Relaxed crystal structures

KSrBP2O8 (Cc), relaxed in r2SCAN:
{"group": "Cc", "cell": {"a": 9.974, "b": 10.058, "c": 8.453, "beta": 123.05}, "sites": [["K", "4a", 0, 0.0822, 0], ["Sr", "4a", 0.0953, 0.3044, 0.4827], ["B", "4a", 0.4158, 0.1486, 0.223], ["P", "4a", 0.2445, 0.3465, 0.9714], ["P", "4a", 0.3459, 0.0706, 0.4883], ["O", "4a", 0.073, 0.2869, 0.8284], ["O", "4a", 0.1682, 0.0803, 0.4043], ["O", "4a", 0.2384, 0.4892, 0.0195], ["O", "4a", 0.3001, 0.2575, 0.1504], ["O", "4a", 0.344, 0.3228, 0.8887], ["O", "4a", 0.3814, 0.0583, 0.3291], ["O", "4a", 0.4386, 0.182, 0.6247], ["O", "4a", 0.4136, 0.071, 0.0755]]}

KSrBAs2O8 (Cc), relaxed in r2SCAN:
{"group": "Cc", "cell": {"a": 10.262, "b": 10.238, "c": 8.765, "beta": 122.29}, "sites": [["K", "4a", 0, 0.0769, 0], ["Sr", "4a", 0.0828, 0.3092, 0.4588], ["B", "4a", 0.4143, 0.1468, 0.2174], ["As", "4a", 0.237, 0.3396, 0.9608], ["As", "4a", 0.3503, 0.0723, 0.485], ["O", "4a", 0.0544, 0.2752, 0.8213], ["O", "4a", 0.1626, 0.0832, 0.4009], ["O", "4a", 0.2407, 0.494, 0.0182], ["O", "4a", 0.2867, 0.2392, 0.143], ["O", "4a", 0.3357, 0.3128, 0.863], ["O", "4a", 0.3895, 0.0466, 0.3181], ["O", "4a", 0.4494, 0.195, 0.6212], ["O", "4a", 0.43, 0.0772, 0.0817]]}

KBaBP2O8 (Cc), relaxed in r2SCAN:
{"group": "Cc", "cell": {"a": 10.176, "b": 10.166, "c": 8.723, "beta": 124.07}, "sites": [["K", "4a", 0, 0.0733, 0], ["Ba", "4a", 0.1139, 0.3105, 0.4979], ["B", "4a", 0.4274, 0.1347, 0.2452], ["P", "4a", 0.2492, 0.3273, 0.9907], ["P", "4a", 0.3549, 0.0711, 0.4993], ["O", "4a", 0.0708, 0.2856, 0.8494], ["O", "4a", 0.1784, 0.0617, 0.4087], ["O", "4a", 0.2659, 0.4653, 0.0623], ["O", "4a", 0.2946, 0.2252, 0.1486], ["O", "4a", 0.3382, 0.3037, 0.9003], ["O", "4a", 0.4003, 0.0469, 0.3561], ["O", "4a", 0.4237, 0.1979, 0.6072], ["O", "4a", 0.4491, 0.0511, 0.1248]]}

KPbBP2O8 (Cc), relaxed in r2SCAN:
{"group": "Cc", "cell": {"a": 9.973, "b": 10.135, "c": 8.53, "beta": 123.08}, "sites": [["K", "4a", 0, 0.0788, 0], ["Pb", "4a", 0.0875, 0.3041, 0.4666], ["B", "4a", 0.4241, 0.1468, 0.2351], ["P", "4a", 0.2526, 0.3434, 0.9853], ["P", "4a", 0.3535, 0.0693, 0.4969], ["O", "4a", 0.0795, 0.2882, 0.8426], ["O", "4a", 0.1753, 0.0797, 0.411], ["O", "4a", 0.2517, 0.4847, 0.0378], ["O", "4a", 0.3053, 0.2521, 0.1598], ["O", "4a", 0.3541, 0.3198, 0.9053], ["O", "4a", 0.3902, 0.0557, 0.3407], ["O", "4a", 0.4221, 0.0687, 0.0894], ["O", "4a", 0.447, 0.182, 0.6302]]}

NaSrBP2O8 (Cc), relaxed in r2SCAN:
{"group": "Cc", "cell": {"a": 10.297, "b": 9.85, "c": 8.283, "beta": 126.68}, "sites": [["Na", "4a", 0, 0.0956, 0], ["Sr", "4a", 0.161, 0.2852, 0.515], ["B", "4a", 0.481, 0.1534, 0.2463], ["P", "4a", 0.3184, 0.3659, 0.9999], ["P", "4a", 0.3829, 0.0701, 0.4812], ["O", "4a", 0.1487, 0.3017, 0.8322], ["O", "4a", 0.2031, 0.0885, 0.3278], ["O", "4a", 0.3041, 0.511, 0.0413], ["O", "4a", 0.3856, 0.2793, 0.1965], ["O", "4a", 0.4221, 0.3484, 0.9283], ["O", "4a", 0.4781, 0.0719, 0.388], ["O", "4a", 0.4503, 0.1768, 0.6449], ["O", "4a", 0.4221, 0.0788, 0.0624]]}

KBaBAs2O8 (Cc), relaxed in r2SCAN:
{"group": "Cc", "cell": {"a": 10.431, "b": 10.413, "c": 8.98, "beta": 123.98}, "sites": [["K", "4a", 0, 0.0713, 0], ["Ba", "4a", 0.1118, 0.3113, 0.4898], ["B", "4a", 0.4264, 0.1335, 0.2406], ["As", "4a", 0.2461, 0.3242, 0.985], ["As", "4a", 0.3557, 0.0712, 0.4954], ["O", "4a", 0.0552, 0.2776, 0.8418], ["O", "4a", 0.1663, 0.064, 0.3979], ["O", "4a", 0.2706, 0.4712, 0.0669], ["O", "4a", 0.286, 0.2104, 0.1456], ["O", "4a", 0.3352, 0.2991, 0.8809], ["O", "4a", 0.4086, 0.0385, 0.3476], ["O", "4a", 0.4293, 0.2064, 0.6118], ["O", "4a", 0.4591, 0.0604, 0.1259]]}
